Relaxed structures from a DFT study of Pt(MeCp)Me3 adsorbed on TiN(111), with a full layer of O in the places of the next N

They can include metastable forms and reference structures, such as a clean host or a free molecule. Learned potentials proposed many of the starting structures, and made any amorphous part.

A slab (C9H16N36O24PtTi48), relaxed in r2SCAN+rVV10 with the first 48 atoms held:
134
Lattice="10.3475 0 0 -5.1737 8.9612 0 0 0 30" pbc="T T F"
O 1.725 0 5
O 6.898 0 5
O -0.862 1.494 5
O 4.311 1.494 5
O 1.725 2.987 5
O 6.898 2.987 5
O -0.862 4.481 5
O 4.311 4.481 5
O -3.449 5.974 5
O 1.725 5.974 5
O -0.862 7.468 5
O 4.311 7.468 5
Ti 3.449 0 5.95
Ti 8.623 0 5.95
Ti 0.862 1.494 5.95
Ti 6.036 1.494 5.95
Ti -1.725 2.987 5.95
Ti 3.449 2.987 5.95
Ti 0.862 4.481 5.95
Ti 6.036 4.481 5.95
Ti -1.725 5.974 5.95
Ti 3.449 5.974 5.95
Ti -4.311 7.468 5.95
Ti 0.862 7.468 5.95
N 0 0 7.17
N 5.174 0 7.17
N 2.587 1.494 7.17
N 7.761 1.494 7.17
N 0 2.987 7.17
N 5.174 2.987 7.17
N -2.587 4.481 7.17
N 2.587 4.481 7.17
N 0 5.974 7.17
N 5.174 5.974 7.17
N -2.587 7.468 7.17
N 2.587 7.468 7.17
Ti 1.725 0 8.389
Ti 6.898 0 8.389
Ti -0.862 1.494 8.389
Ti 4.311 1.494 8.389
Ti 1.725 2.987 8.389
Ti 6.898 2.987 8.389
Ti -0.862 4.481 8.389
Ti 4.311 4.481 8.389
Ti -3.449 5.974 8.389
Ti 1.725 5.974 8.389
Ti -0.862 7.468 8.389
Ti 4.311 7.468 8.389
N 8.628 0.001 9.614
N 0.862 1.488 9.616
N 6.037 1.495 9.618
N -1.717 2.974 9.595
N 3.457 3.002 9.595
N 0.864 4.483 9.618
N 6.035 4.487 9.615
N -1.727 5.98 9.614
N 3.455 5.977 9.615
N -4.311 7.47 9.605
N 0.848 7.469 9.595
N -1.73 8.958 9.616
Ti 2.61 1.534 10.781
Ti 7.782 1.494 10.837
Ti -0.01 2.969 10.827
Ti 5.163 3.012 10.832
Ti -2.564 4.444 10.782
Ti 2.615 4.485 10.833
Ti -0.011 5.996 10.836
Ti 2.544 7.469 10.785
Ti -0.013 8.942 10.829
Ti 5.202 6.023 10.882
Ti -2.639 7.471 10.876
Ti -5.146 8.92 10.879
N 1.752 0.049 12.015
N -3.42 5.93 12.012
N 4.258 7.471 12.015
N -0.863 1.498 12.059
N 4.311 1.506 12.059
N 1.736 2.993 12.058
N 6.907 2.983 12.059
N -0.86 4.473 12.06
N 4.312 4.481 12.061
N 1.718 5.981 12.061
N -0.859 7.47 12.057
N 1.715 8.958 12.064
Ti 3.411 0.006 13.201
Ti 0.886 1.467 13.205
Ti 6.058 4.518 13.2
Ti -1.761 5.984 13.198
Ti 3.474 6.015 13.204
Ti 3.476 8.933 13.209
Ti 6.049 1.499 13.331
Ti 0.864 4.499 13.329
Ti -1.71 2.995 13.354
Ti 3.454 2.994 13.376
Ti 0.876 7.484 13.36
O 2.593 1.501 14.241
O 7.759 1.5 14.236
O 0 2.994 14.236
O 5.169 2.982 14.241
O -2.583 4.476 14.24
O 2.585 4.473 14.24
O 0.001 5.976 14.237
O 2.583 7.465 14.246
O -0.002 8.958 14.24
O 5.199 5.994 14.383
O -2.61 7.463 14.386
O -5.168 8.958 14.367
Ti -4.32 7.486 14.989
H -2.939 5.263 15.98
H 3.928 7.067 16.144
H 2.287 0.188 16.162
H -1.033 7.447 16.384
H 0.802 0.979 16.737
H 3.955 8.741 16.746
C 1.611 0.305 17.013
C -3.127 5.603 16.994
C 4.157 7.703 17.003
H -0.186 6.144 17.175
C -0.918 6.939 17.342
H 5.308 4.562 17.501
H 2.196 0.75 17.818
C 6.15 5.151 17.835
C -2.201 6.348 17.808
Pt -4.258 7.445 17.766
H 3.484 7.388 17.802
H -0.514 7.639 18.073
H -0.356 0.618 18.755
C 6.379 5.636 19.142
C -2.736 6.386 19.122
C -5.038 8.728 19.219
H 0.96 0.114 19.842
H 4.591 8.171 19.82
H 5.747 5.478 20.002
H -2.282 6.882 19.966

A slab (C9H16N36O24PtTi48), relaxed in r2SCAN+rVV10 with the first 48 atoms held:
134
Lattice="10.3475 0 0 -5.1737 8.9612 0 0 0 30" pbc="T T F"
O 1.725 0 5
O 6.898 0 5
O -0.862 1.494 5
O 4.311 1.494 5
O 1.725 2.987 5
O 6.898 2.987 5
O -0.862 4.481 5
O 4.311 4.481 5
O -3.449 5.974 5
O 1.725 5.974 5
O -0.862 7.468 5
O 4.311 7.468 5
Ti 3.449 0 5.95
Ti 8.623 0 5.95
Ti 0.862 1.494 5.95
Ti 6.036 1.494 5.95
Ti -1.725 2.987 5.95
Ti 3.449 2.987 5.95
Ti 0.862 4.481 5.95
Ti 6.036 4.481 5.95
Ti -1.725 5.974 5.95
Ti 3.449 5.974 5.95
Ti -4.311 7.468 5.95
Ti 0.862 7.468 5.95
N 0 0 7.17
N 5.174 0 7.17
N 2.587 1.494 7.17
N 7.761 1.494 7.17
N 0 2.987 7.17
N 5.174 2.987 7.17
N -2.587 4.481 7.17
N 2.587 4.481 7.17
N 0 5.974 7.17
N 5.174 5.974 7.17
N -2.587 7.468 7.17
N 2.587 7.468 7.17
Ti 1.725 0 8.389
Ti 6.898 0 8.389
Ti -0.862 1.494 8.389
Ti 4.311 1.494 8.389
Ti 1.725 2.987 8.389
Ti 6.898 2.987 8.389
Ti -0.862 4.481 8.389
Ti 4.311 4.481 8.389
Ti -3.449 5.974 8.389
Ti 1.725 5.974 8.389
Ti -0.862 7.468 8.389
Ti 4.311 7.468 8.389
N 3.45 0.002 9.61
N 8.623 0.001 9.61
N 0.863 1.495 9.609
N 6.037 1.495 9.611
N -1.724 2.988 9.608
N 3.45 2.989 9.608
N 0.863 4.482 9.609
N 6.037 4.482 9.611
N -1.724 5.976 9.61
N 3.45 5.975 9.61
N -4.311 7.469 9.608
N 0.863 7.469 9.608
Ti 0.002 0 10.822
Ti 5.176 0 10.819
Ti 2.589 1.499 10.82
Ti 7.764 1.497 10.822
Ti -0.002 2.99 10.819
Ti 5.172 2.99 10.821
Ti -2.583 4.481 10.821
Ti 2.589 4.48 10.819
Ti 0.003 5.978 10.822
Ti 5.176 5.979 10.819
Ti -2.588 7.471 10.82
Ti 2.585 7.47 10.82
N 1.726 0 12.058
N 6.899 0.002 12.06
N -0.864 1.496 12.059
N 4.312 1.497 12.06
N 1.729 2.989 12.056
N 6.9 2.989 12.06
N -0.864 4.482 12.059
N 4.313 4.481 12.058
N -3.449 5.977 12.06
N 1.725 5.979 12.056
N -0.86 7.469 12.059
N 4.314 7.472 12.058
Ti 3.453 0.011 13.294
Ti 8.629 0.011 13.302
Ti 0.866 1.503 13.284
Ti 6.042 1.504 13.303
Ti -1.715 2.998 13.31
Ti 3.452 2.999 13.317
Ti 0.866 4.493 13.283
Ti 6.043 4.494 13.303
Ti -1.716 5.985 13.3
Ti 3.454 5.986 13.284
Ti -4.305 7.48 13.313
Ti 0.869 7.478 13.312
O 0.001 0 14.233
O 2.586 1.497 14.233
O 7.76 1.496 14.233
O 0.002 2.988 14.231
O 5.172 2.989 14.225
O -2.588 4.481 14.232
O 2.587 4.481 14.233
O 0.002 5.976 14.233
O 5.175 5.98 14.224
O -2.588 7.469 14.232
O 2.586 7.466 14.233
O 0.001 8.959 14.227
H 1.271 2.992 16.27
H 4.287 4.763 16.317
H 4.124 1.251 16.366
H 2.057 5.715 16.46
H 5.688 1.926 16.879
H 5.801 4.065 16.938
C 4.713 1.58 17.223
C 4.823 4.46 17.217
C 1.491 3.084 17.322
H 0.544 5.978 17.314
C 1.588 5.68 17.444
H 4.853 0.742 17.909
H 4.959 5.325 17.871
H 1.509 0.962 18.028
C 1.666 4.314 18.032
H 2.073 6.418 18.084
Pt 3.661 3.064 18.18
C 1.594 2.013 18.26
H 6.178 2.973 19.025
C 1.898 3.993 19.396
C 1.845 2.566 19.539
C 5.216 3.025 19.533
H 5.18 3.929 20.142
H 5.099 2.147 20.17
H 2.059 4.708 20.189
H 1.973 2.015 20.458

A slab (C9H16N36O24PtTi48), relaxed in r2SCAN+rVV10 with the first 48 atoms held:
134
Lattice="10.3475 0 0 -5.1737 8.9612 0 0 0 30" pbc="T T F"
O 1.725 0 5
O 6.898 0 5
O -0.862 1.494 5
O 4.311 1.494 5
O 1.725 2.987 5
O 6.898 2.987 5
O -0.862 4.481 5
O 4.311 4.481 5
O -3.449 5.974 5
O 1.725 5.974 5
O -0.862 7.468 5
O 4.311 7.468 5
Ti 3.449 0 5.95
Ti 8.623 0 5.95
Ti 0.862 1.494 5.95
Ti 6.036 1.494 5.95
Ti -1.725 2.987 5.95
Ti 3.449 2.987 5.95
Ti 0.862 4.481 5.95
Ti 6.036 4.481 5.95
Ti -1.725 5.974 5.95
Ti 3.449 5.974 5.95
Ti -4.311 7.468 5.95
Ti 0.862 7.468 5.95
N 0 0 7.17
N 5.174 0 7.17
N 2.587 1.494 7.17
N 7.761 1.494 7.17
N 0 2.987 7.17
N 5.174 2.987 7.17
N -2.587 4.481 7.17
N 2.587 4.481 7.17
N 0 5.974 7.17
N 5.174 5.974 7.17
N -2.587 7.468 7.17
N 2.587 7.468 7.17
Ti 1.725 0 8.389
Ti 6.898 0 8.389
Ti -0.862 1.494 8.389
Ti 4.311 1.494 8.389
Ti 1.725 2.987 8.389
Ti 6.898 2.987 8.389
Ti -0.862 4.481 8.389
Ti 4.311 4.481 8.389
Ti -3.449 5.974 8.389
Ti 1.725 5.974 8.389
Ti -0.862 7.468 8.389
Ti 4.311 7.468 8.389
N 3.45 0.002 9.61
N 8.624 0.002 9.609
N 0.863 1.495 9.609
N 6.037 1.495 9.61
N -1.724 2.989 9.61
N 3.45 2.988 9.61
N 0.863 4.482 9.61
N 6.037 4.482 9.61
N -1.724 5.976 9.61
N 3.45 5.975 9.608
N -4.31 7.469 9.609
N 0.863 7.469 9.609
Ti 0.002 0.002 10.82
Ti 5.176 0.003 10.822
Ti 2.587 1.496 10.822
Ti 7.762 1.496 10.818
Ti 0.001 2.989 10.822
Ti 5.174 2.99 10.82
Ti -2.585 4.484 10.82
Ti 2.588 4.483 10.819
Ti 0.001 5.978 10.82
Ti 5.175 5.977 10.82
Ti -2.585 7.47 10.82
Ti 2.588 7.47 10.819
N 1.726 0.003 12.059
N 6.898 0.003 12.057
N -0.86 1.498 12.057
N 4.313 1.496 12.06
N 1.726 2.989 12.06
N 6.9 2.989 12.06
N -0.862 4.483 12.059
N 4.314 4.481 12.059
N -3.447 5.975 12.06
N 1.724 5.977 12.057
N -0.862 7.47 12.06
N 4.314 7.47 12.054
Ti 3.456 0.011 13.302
Ti 8.628 0.013 13.283
Ti 0.868 1.503 13.305
Ti 6.043 1.505 13.306
Ti -1.718 2.997 13.306
Ti 3.454 2.998 13.301
Ti 0.869 4.491 13.298
Ti 6.041 4.496 13.309
Ti -1.716 5.987 13.305
Ti 3.455 5.987 13.29
Ti -4.305 7.481 13.295
Ti 0.871 7.479 13.3
O -0.001 0 14.232
O 5.176 0 14.233
O 2.587 1.495 14.233
O 7.761 1.495 14.23
O 0 2.988 14.231
O 5.176 2.988 14.228
O -2.585 4.48 14.227
O 2.587 4.486 14.23
O 0.002 5.976 14.233
O 5.171 5.977 14.23
O -2.587 7.469 14.232
O 2.589 7.469 14.23
H 4.076 7.912 16.205
H 4.071 4.388 16.319
H -3.478 6.186 16.437
H 2.017 5.863 16.486
H 6.908 4.488 16.963
H 1.094 7.249 17.052
C 4.326 4.139 17.35
C 6.814 5.521 17.299
C 4.05 7.733 17.267
H 5.064 3.338 17.354
C 1.782 6.46 17.369
H 3.431 3.809 17.882
H -2.716 5.748 17.986
C 3.008 7.052 17.974
H -4.427 8.72 17.993
H 1.259 5.822 18.083
Pt 5.021 5.854 18.249
C 5.017 8.175 18.219
H 6.353 3.783 19.245
C 3.35 7.058 19.353
C 4.592 7.759 19.506
C 5.729 4.558 19.687
H 2.758 6.628 20.147
H 4.888 4.093 20.201
H 6.324 5.132 20.4
H 5.108 7.939 20.436

A slab (C9H16N36O24PtTi48), relaxed in r2SCAN+rVV10 with the first 48 atoms held:
134
Lattice="10.3475 0 0 -5.1737 8.9612 0 0 0 30" pbc="T T F"
O 1.725 0 5
O 6.898 0 5
O -0.862 1.494 5
O 4.311 1.494 5
O 1.725 2.987 5
O 6.898 2.987 5
O -0.862 4.481 5
O 4.311 4.481 5
O -3.449 5.974 5
O 1.725 5.974 5
O -0.862 7.468 5
O 4.311 7.468 5
Ti 3.449 0 5.95
Ti 8.623 0 5.95
Ti 0.862 1.494 5.95
Ti 6.036 1.494 5.95
Ti -1.725 2.987 5.95
Ti 3.449 2.987 5.95
Ti 0.862 4.481 5.95
Ti 6.036 4.481 5.95
Ti -1.725 5.974 5.95
Ti 3.449 5.974 5.95
Ti -4.311 7.468 5.95
Ti 0.862 7.468 5.95
N 0 0 7.17
N 5.174 0 7.17
N 2.587 1.494 7.17
N 7.761 1.494 7.17
N 0 2.987 7.17
N 5.174 2.987 7.17
N -2.587 4.481 7.17
N 2.587 4.481 7.17
N 0 5.974 7.17
N 5.174 5.974 7.17
N -2.587 7.468 7.17
N 2.587 7.468 7.17
Ti 1.725 0 8.389
Ti 6.898 0 8.389
Ti -0.862 1.494 8.389
Ti 4.311 1.494 8.389
Ti 1.725 2.987 8.389
Ti 6.898 2.987 8.389
Ti -0.862 4.481 8.389
Ti 4.311 4.481 8.389
Ti -3.449 5.974 8.389
Ti 1.725 5.974 8.389
Ti -0.862 7.468 8.389
Ti 4.311 7.468 8.389
N 3.45 0.002 9.609
N 8.624 0.001 9.609
N 0.864 1.495 9.609
N 6.037 1.494 9.61
N -1.723 2.988 9.609
N 3.45 2.989 9.609
N 0.863 4.482 9.609
N 6.037 4.482 9.61
N -1.724 5.975 9.61
N 3.45 5.976 9.61
N -4.31 7.469 9.609
N 0.862 7.469 9.609
Ti 0.001 0.003 10.819
Ti 5.175 0.001 10.822
Ti 2.59 1.497 10.82
Ti 7.764 1.495 10.821
Ti 0.001 2.99 10.822
Ti 5.174 2.989 10.82
Ti -2.584 4.481 10.819
Ti 2.586 4.481 10.82
Ti 0.003 5.977 10.821
Ti 5.177 5.977 10.819
Ti -2.585 7.472 10.819
Ti 2.586 7.471 10.82
N 1.726 0 12.058
N 6.9 0.001 12.059
N -0.862 1.496 12.059
N 4.312 1.496 12.059
N 1.727 2.99 12.059
N 6.899 2.991 12.059
N -0.86 4.482 12.059
N 4.313 4.481 12.058
N -3.448 5.976 12.057
N 1.726 5.976 12.06
N -0.86 7.47 12.058
N 4.313 7.471 12.057
Ti 3.458 0.013 13.3
Ti 8.629 0.012 13.301
Ti 0.869 1.508 13.289
Ti 6.043 1.502 13.295
Ti -1.715 2.996 13.302
Ti 3.454 2.997 13.301
Ti 0.867 4.492 13.302
Ti 6.045 4.489 13.308
Ti -1.716 5.985 13.292
Ti 3.45 5.986 13.298
Ti -4.304 7.48 13.31
Ti 0.867 7.479 13.303
O 0.002 -0.001 14.233
O 5.173 0 14.234
O 2.587 1.493 14.234
O 7.761 1.495 14.234
O 0.001 2.988 14.234
O 5.174 2.988 14.233
O -2.585 4.479 14.231
O 2.589 4.482 14.234
O 0 5.975 14.235
O 5.175 5.979 14.206
O -2.586 7.47 14.23
O 2.588 7.468 14.234
H 1.522 0.016 16.334
H 5.761 3.78 16.864
C 5.635 4.846 16.981
H 3.418 5.082 17.043
H -2.605 5.621 16.987
C 6.683 5.821 17.046
C 4.398 5.536 17.068
C 4.671 6.931 17.191
C 6.093 7.107 17.165
H 3.94 7.723 17.247
C -3.531 8.406 17.257
H -2.464 8.25 17.418
H 1.255 0.059 18.073
Pt 5.512 5.83 19.073
H 6.492 3.517 19.789
H 3.116 6.115 20.077
H -3.25 7.601 20.15
H 3.643 4.42 20.241
C 6.594 4.512 20.227
H -2.703 4.806 20.224
C 3.946 5.462 20.352
H 5.395 8.056 20.447
C 6.114 7.236 20.452
H 6.231 4.491 21.253
H 4.219 5.647 21.39
H 6.18 6.821 21.457

A slab (C9H16N36O24PtTi48), relaxed in rev-vdW-DF2 with the first 48 atoms held:
134
Lattice="10.362 0 0 -5.181 8.9737 0 0 0 30.042" pbc="T T F"
O 1.727 0 5.007
O 6.908 0 5.007
O -0.863 1.496 5.007
O 4.317 1.496 5.007
O 1.727 2.991 5.007
O 6.908 2.991 5.007
O -0.863 4.487 5.007
O 4.317 4.487 5.007
O -3.454 5.982 5.007
O 1.727 5.982 5.007
O -0.863 7.479 5.007
O 4.317 7.479 5.007
Ti 3.454 0 5.958
Ti 8.635 0 5.958
Ti 0.863 1.496 5.958
Ti 6.045 1.496 5.958
Ti -1.727 2.991 5.958
Ti 3.454 2.991 5.958
Ti 0.863 4.487 5.958
Ti 6.045 4.487 5.958
Ti -1.727 5.982 5.958
Ti 3.454 5.982 5.958
Ti -4.317 7.479 5.958
Ti 0.863 7.479 5.958
N 0 0 7.18
N 5.181 0 7.18
N 2.591 1.496 7.18
N 7.772 1.496 7.18
N 0 2.991 7.18
N 5.181 2.991 7.18
N -2.591 4.487 7.18
N 2.591 4.487 7.18
N 0 5.982 7.18
N 5.181 5.982 7.18
N -2.591 7.479 7.18
N 2.591 7.479 7.18
Ti 1.727 0 8.401
Ti 6.908 0 8.401
Ti -0.863 1.496 8.401
Ti 4.317 1.496 8.401
Ti 1.727 2.991 8.401
Ti 6.908 2.991 8.401
Ti -0.863 4.487 8.401
Ti 4.317 4.487 8.401
Ti -3.454 5.982 8.401
Ti 1.727 5.982 8.401
Ti -0.863 7.479 8.401
Ti 4.317 7.479 8.401
N 8.64 0.001 9.627
N 0.863 1.49 9.629
N 6.045 1.497 9.631
N -1.719 2.979 9.608
N 3.462 3.006 9.608
N 0.865 4.489 9.631
N 6.043 4.493 9.628
N -1.729 5.988 9.627
N 3.46 5.986 9.628
N -4.317 7.48 9.619
N 0.85 7.479 9.608
N -1.731 8.971 9.628
Ti 2.612 1.534 10.798
Ti -0.009 2.976 10.843
Ti 5.171 3.013 10.847
Ti -2.569 4.452 10.799
Ti 2.615 4.49 10.847
Ti -0.009 6.003 10.85
Ti 2.55 7.48 10.801
Ti -0.011 8.957 10.844
Ti 7.791 1.498 10.851
Ti 5.207 6.028 10.892
Ti -2.639 7.482 10.887
Ti -5.155 8.936 10.889
N 1.752 0.044 12.033
N -3.428 5.943 12.03
N 4.269 7.481 12.032
N -0.864 1.499 12.074
N 4.317 1.507 12.074
N 1.738 2.997 12.073
N 6.916 2.988 12.074
N -0.862 4.48 12.074
N 4.317 4.487 12.076
N 1.721 5.989 12.075
N -0.86 7.481 12.072
N 1.719 8.972 12.078
Ti 3.417 0.009 13.219
Ti 0.889 1.471 13.223
Ti 6.069 4.522 13.217
Ti -1.762 5.989 13.215
Ti 3.475 6.024 13.221
Ti 3.476 8.944 13.226
Ti 0.865 4.503 13.348
Ti 6.056 1.5 13.351
Ti -1.713 2.995 13.368
Ti 3.459 3 13.388
Ti 0.872 7.493 13.372
O 2.596 1.501 14.266
O 7.771 1.501 14.264
O 0 2.997 14.264
O 5.177 2.988 14.269
O -2.587 4.485 14.265
O 2.59 4.481 14.267
O 0 5.985 14.265
O 2.588 7.475 14.269
O -0.002 8.971 14.267
O 5.204 6.002 14.408
O -2.612 7.474 14.411
O -5.176 8.971 14.393
Ti -4.325 7.495 15.02
H -2.942 5.269 16.016
H 2.272 0.214 16.213
H 3.897 7.096 16.194
H -1.021 7.463 16.463
H 0.781 1.007 16.81
H 3.93 8.78 16.81
C -3.143 5.61 17.036
C 1.597 0.325 17.076
C 4.128 7.731 17.064
H -0.19 6.129 17.251
C -0.922 6.934 17.422
H 5.29 4.563 17.513
Pt -4.286 7.461 17.814
H 2.192 0.762 17.889
C 6.134 5.155 17.864
C -2.22 6.349 17.868
H 3.453 7.413 17.87
H -0.515 7.625 18.173
H 9.985 0.63 18.831
C 6.352 5.629 19.183
C -2.772 6.376 19.181
C 5.301 8.743 19.289
H 0.955 0.112 19.913
H 4.58 8.177 19.893
H 5.707 5.461 20.041
H -2.321 6.866 20.041

A slab (C9H16N36O24PtTi48), relaxed in vdW-DF2 with the first 48 atoms held:
134
Lattice="10.6041 0 0 -5.3021 9.1834 0 0 0 30.744" pbc="T T F"
O 1.768 0 5.124
O 7.069 0 5.124
O -0.883 1.531 5.124
O 4.418 1.531 5.124
O 1.768 3.061 5.124
O 7.069 3.061 5.124
O -0.883 4.592 5.124
O 4.418 4.592 5.124
O -3.535 6.122 5.124
O 1.768 6.122 5.124
O -0.883 7.653 5.124
O 4.418 7.653 5.124
Ti 3.534 0 6.098
Ti 8.837 0 6.098
Ti 0.883 1.531 6.098
Ti 6.186 1.531 6.098
Ti -1.768 3.061 6.098
Ti 3.534 3.061 6.098
Ti 0.883 4.592 6.098
Ti 6.186 4.592 6.098
Ti -1.768 6.122 6.098
Ti 3.534 6.122 6.098
Ti -4.418 7.653 6.098
Ti 0.883 7.653 6.098
N 0 0 7.348
N 5.302 0 7.348
N 2.651 1.531 7.348
N 7.953 1.531 7.348
N 0 3.061 7.348
N 5.302 3.061 7.348
N -2.651 4.592 7.348
N 2.651 4.592 7.348
N 0 6.122 7.348
N 5.302 6.122 7.348
N -2.651 7.653 7.348
N 2.651 7.653 7.348
Ti 1.768 0 8.597
Ti 7.069 0 8.597
Ti -0.883 1.531 8.597
Ti 4.418 1.531 8.597
Ti 1.768 3.061 8.597
Ti 7.069 3.061 8.597
Ti -0.883 4.592 8.597
Ti 4.418 4.592 8.597
Ti -3.535 6.122 8.597
Ti 1.768 6.122 8.597
Ti -0.883 7.653 8.597
Ti 4.418 7.653 8.597
N -1.76 3.049 9.827
N 3.542 3.075 9.827
N -4.419 7.654 9.837
N 0.871 7.654 9.826
N 8.84 0.001 9.851
N 0.883 1.528 9.853
N 6.187 1.532 9.858
N 0.885 4.593 9.858
N 6.185 4.595 9.852
N -1.769 6.125 9.851
N 3.538 6.125 9.852
N -1.77 9.182 9.852
Ti 7.983 1.541 11.104
Ti 2.681 1.585 11.056
Ti -0.021 3.041 11.096
Ti 5.28 3.086 11.099
Ti -2.623 4.543 11.055
Ti 2.685 4.586 11.1
Ti -0.007 6.155 11.102
Ti 2.595 7.653 11.058
Ti -0.01 9.153 11.096
Ti 5.34 6.186 11.155
Ti -2.721 7.657 11.15
Ti -5.266 9.127 11.153
N 1.799 0.056 12.299
N -3.502 6.071 12.297
N 4.358 7.655 12.3
N -0.885 1.536 12.355
N 4.415 1.544 12.352
N 1.782 3.065 12.351
N 7.082 3.06 12.352
N -0.886 4.581 12.354
N 4.419 4.591 12.357
N 1.761 6.133 12.354
N -0.879 7.655 12.351
N 1.758 9.175 12.358
Ti 0.904 1.492 13.518
Ti 6.206 4.638 13.516
Ti -1.809 6.138 13.509
Ti 3.569 6.164 13.518
Ti -1.811 9.182 13.513
Ti 3.573 9.153 13.523
Ti 6.198 1.535 13.621
Ti 0.887 4.609 13.62
Ti -1.755 3.07 13.772
Ti 3.538 3.064 13.789
Ti 0.9 7.668 13.772
O 2.661 1.542 14.583
O 7.957 1.549 14.575
O -0.011 3.069 14.577
O 5.288 3.056 14.58
O -2.643 4.584 14.584
O 2.655 4.576 14.579
O 0.011 6.136 14.575
O 2.643 7.651 14.588
O 0.007 9.171 14.578
O 5.33 6.149 14.727
O -2.681 7.655 14.726
O -5.289 9.166 14.713
Ti -4.42 7.664 15.338
H -2.953 5.443 16.477
H 2.323 0.336 16.69
H 3.992 7.212 16.688
H -1.05 7.721 16.832
H 0.782 1.082 17.194
H 3.976 8.918 17.212
C 1.613 0.455 17.508
C -3.125 5.794 17.484
C 4.196 7.896 17.51
H -0.18 6.397 17.574
C -0.912 7.186 17.773
H 5.623 4.676 18.066
Pt -4.377 7.727 18.224
C -2.197 6.58 18.269
H 2.13 0.907 18.353
C 6.443 5.312 18.364
H 3.574 7.604 18.354
H -0.491 7.873 18.509
H 10.182 0.642 19.328
C -2.698 6.608 19.602
C 6.699 5.814 19.665
C 5.409 8.987 19.77
H 0.941 0.154 20.375
H -2.233 7.117 20.433
H 4.729 8.377 20.363
H 6.103 5.638 20.546
